Relaxed structures: P-6m2 WN(10-12) on Cmc21 SrBi2Ta2O9(100)

2 cells of WN(10-12) on 1 of SrBi2Ta2O9(100), with [1-210] along [001]; the film is strained by −3.0% and −3.1% in the plane and +3.4% along its normal. The learned potential PET-MAD placed the film on the substrate, for up to three pairs of terminations. DFT then relaxed up to 6 Å on each side of the interface, with the rest of the substrate held and the rest of the film rigid, and the same atoms of each slab alone.

The interface (8 Bi, 20 N, 36 O, 4 Sr, 8 Ta and 20 W atoms), relaxed in r2SCAN+rVV10:
96
Lattice="5.518 0 0 0 5.5331 0 0 0 51.2" pbc="T T F"
O 1.393 0.342 6.545
O 4.155 5.213 6.545
Bi 2.537 4.596 7.642
Bi 5.297 0.95 7.654
O 2.872 0.779 8.955
O 0.115 4.758 8.955
O 4.294 2.709 10.694
O 1.533 2.82 10.7
Ta 2.834 1.353 10.756
Ta 0.074 4.178 10.755
O 1.445 0.042 11.215
O 4.205 5.49 11.216
Sr 0.034 1.392 12.832
O 2.891 1.611 12.832
O 0.132 3.922 12.832
Sr 2.792 4.141 12.832
O 1.41 0.084 14.545
O 4.169 5.449 14.545
Ta 2.833 1.373 14.934
O 4.364 2.648 14.933
O 1.605 2.885 14.933
Ta 0.073 4.16 14.934
O 2.911 1.032 16.782
O 0.152 4.501 16.782
Bi 5.305 1.216 17.777
Bi 2.546 4.317 17.777
O 4.055 2.712 18.988
O 1.296 2.821 18.988
O 1.296 0.055 19.053
O 4.055 5.478 19.053
Bi 2.546 1.55 20.265
Bi 5.305 3.983 20.265
O 0.152 1.734 21.26
O 2.911 3.799 21.26
O 1.605 0.118 23.109
Ta 0.073 1.393 23.108
Ta 2.833 4.14 23.108
O 4.364 5.415 23.109
O 4.169 2.682 23.497
O 1.41 2.851 23.497
O 0.132 1.156 25.21
Sr 2.792 1.375 25.21
Sr 0.034 4.158 25.21
O 2.891 4.378 25.21
O 4.202 2.738 27.041
O 1.444 2.796 27.04
O 1.513 0.035 27.122
O 4.263 5.502 27.122
Ta 0.082 1.363 27.298
Ta 2.84 4.162 27.301
O 0.1 1.152 29.179
O 2.856 4.378 29.196
Bi 2.854 0.867 30.109
Bi 0.095 4.77 30.39
O 1.455 2.508 32.34
O 4.257 2.508 32.339
W 1.457 0.468 32.639
W 4.255 0.468 32.639
N 2.856 4.625 33.423
N 0.097 4.606 33.494
W 0.097 2.586 33.839
W 2.856 2.599 33.823
N 1.487 1.26 34.753
N 4.225 1.26 34.753
W 1.481 4.703 35.099
W 4.232 4.703 35.098
N 0.097 3.348 35.9
N 2.857 3.353 35.896
W 0.097 1.272 36.414
W 2.856 1.273 36.431
N 1.475 5.396 37.249
N 4.237 5.395 37.249
W 1.476 3.299 37.675
W 4.237 3.299 37.675
N 0.097 1.943 38.564
N 2.857 1.943 38.564
W 0.096 5.388 38.986
W 2.855 5.388 38.986
N 1.478 4.003 39.848
N 4.237 4.003 39.848
W 1.477 1.913 40.277
W 4.236 1.913 40.277
N 0.099 0.543 41.175
N 2.858 0.543 41.175
W 0.099 4.021 41.509
W 2.858 4.021 41.509
N 1.48 2.629 42.323
N 4.239 2.629 42.323
W 1.48 0.524 42.88
W 4.239 0.524 42.88
N 0.101 4.694 43.517
N 2.86 4.694 43.517
W 0.099 2.673 43.975
W 2.858 2.673 43.975
N 1.479 1.504 44.711
N 4.238 1.504 44.711

The strained slab of P-6m2 WN(10-12) alone (20 N and 20 W atoms), relaxed in r2SCAN+rVV10:
40
Lattice="5.518 0 0 0 5.5331 0 0 0 25.6" pbc="T T F"
W 1.478 0.572 6.812
W 4.237 0.572 6.812
N 0.096 4.614 7.523
N 2.854 4.614 7.524
W 0.095 2.616 7.896
W 2.854 2.616 7.896
N 1.475 1.274 8.75
N 4.234 1.274 8.75
W 1.475 4.697 9.191
W 4.234 4.697 9.191
N 0.095 3.326 10.054
N 2.854 3.326 10.055
W 0.095 1.256 10.469
W 2.854 1.256 10.469
N 1.475 5.401 11.286
N 4.234 5.401 11.286
W 1.475 3.313 11.766
W 4.234 3.313 11.766
N 0.095 1.935 12.628
N 2.854 1.935 12.628
W 0.094 5.381 13.05
W 2.853 5.381 13.05
N 1.475 3.996 13.912
N 4.234 3.996 13.912
W 1.475 1.905 14.341
W 4.234 1.905 14.341
N 0.097 0.535 15.239
N 2.856 0.535 15.239
W 0.097 4.013 15.573
W 2.856 4.013 15.573
N 1.477 2.621 16.387
N 4.236 2.621 16.387
W 1.478 0.516 16.944
W 4.237 0.516 16.944
N 0.099 4.686 17.581
N 2.858 4.686 17.581
W 0.097 2.665 18.038
W 2.855 2.665 18.038
N 1.476 1.496 18.775
N 4.236 1.496 18.775
